Relaxed point defects in Zr6Pd16Al7 (Fm-3m)

Each is one defect in a periodic cell, named by the atoms that it adds and removes. Nearby atoms may have rearranged, and its site needn't be the most stable one. Unless it was free, the lattice is the bulk crystal's, which may come from another functional.

One interstitial C atom (Al14CPd32Zr12), relaxed in r2SCAN with the lattice free:
59
Lattice="-6.1577 0 6.1577 6.1577 0 6.1577 0 12.318 0" pbc="T T T"
Zr 0.002 0.001 2.36
Al 0.002 3.062 3.069
Al 0.002 9.258 3.069
Zr 0.002 6.16 3.632
Pd -1.99 4.163 4.158
Pd 1.995 4.163 4.158
Pd -1.99 8.157 4.158
Pd 1.995 8.157 4.158
Pd -1.443 1.449 4.705
Pd 1.448 1.449 4.705
Pd -1.443 10.871 4.705
Pd 1.448 10.871 4.705
Zr -3.789 0.001 6.151
Al 0.002 0.001 6.151
Zr 3.794 0.001 6.151
Al -3.08 3.062 6.151
Al 3.085 3.062 6.151
Zr 0.002 3.647 6.151
Zr -2.516 6.16 6.151
Zr 2.521 6.16 6.151
Zr 0.002 8.673 6.151
Al -3.08 9.258 6.151
Al 3.085 9.258 6.151
Pd -1.443 1.449 7.596
Pd 1.448 1.449 7.596
Pd -4.705 4.713 7.601
Pd 4.71 4.713 7.601
Pd -4.705 7.607 7.601
Pd 4.71 7.607 7.601
Pd -1.443 10.871 7.596
Pd 1.448 10.871 7.596
Pd -1.99 4.163 8.144
Pd 1.995 4.163 8.144
Pd -1.99 8.157 8.144
Pd 1.995 8.157 8.144
Pd -4.132 2.023 8.174
Pd 4.137 2.023 8.174
Pd -4.132 10.297 8.174
Pd 4.137 10.297 8.174
Zr 0.002 6.16 8.669
Al -3.076 0.001 9.23
Al 3.081 0.001 9.23
Al 0.002 3.062 9.233
Al -3.076 6.16 9.23
Al 3.081 6.16 9.23
Al 0.002 9.258 9.233
Zr 0.002 0.001 9.942
Pd -2.021 2.023 10.285
Pd 2.026 2.023 10.285
Pd -2.021 10.297 10.285
Pd 2.026 10.297 10.285
Pd -1.447 4.713 10.859
Pd 1.452 4.713 10.859
Pd -1.447 7.607 10.859
Pd 1.452 7.607 10.859
C 0.002 0.001 12.309
Zr 0.002 2.372 12.309
Al 0.002 6.16 12.309
Zr 0.002 9.947 12.309
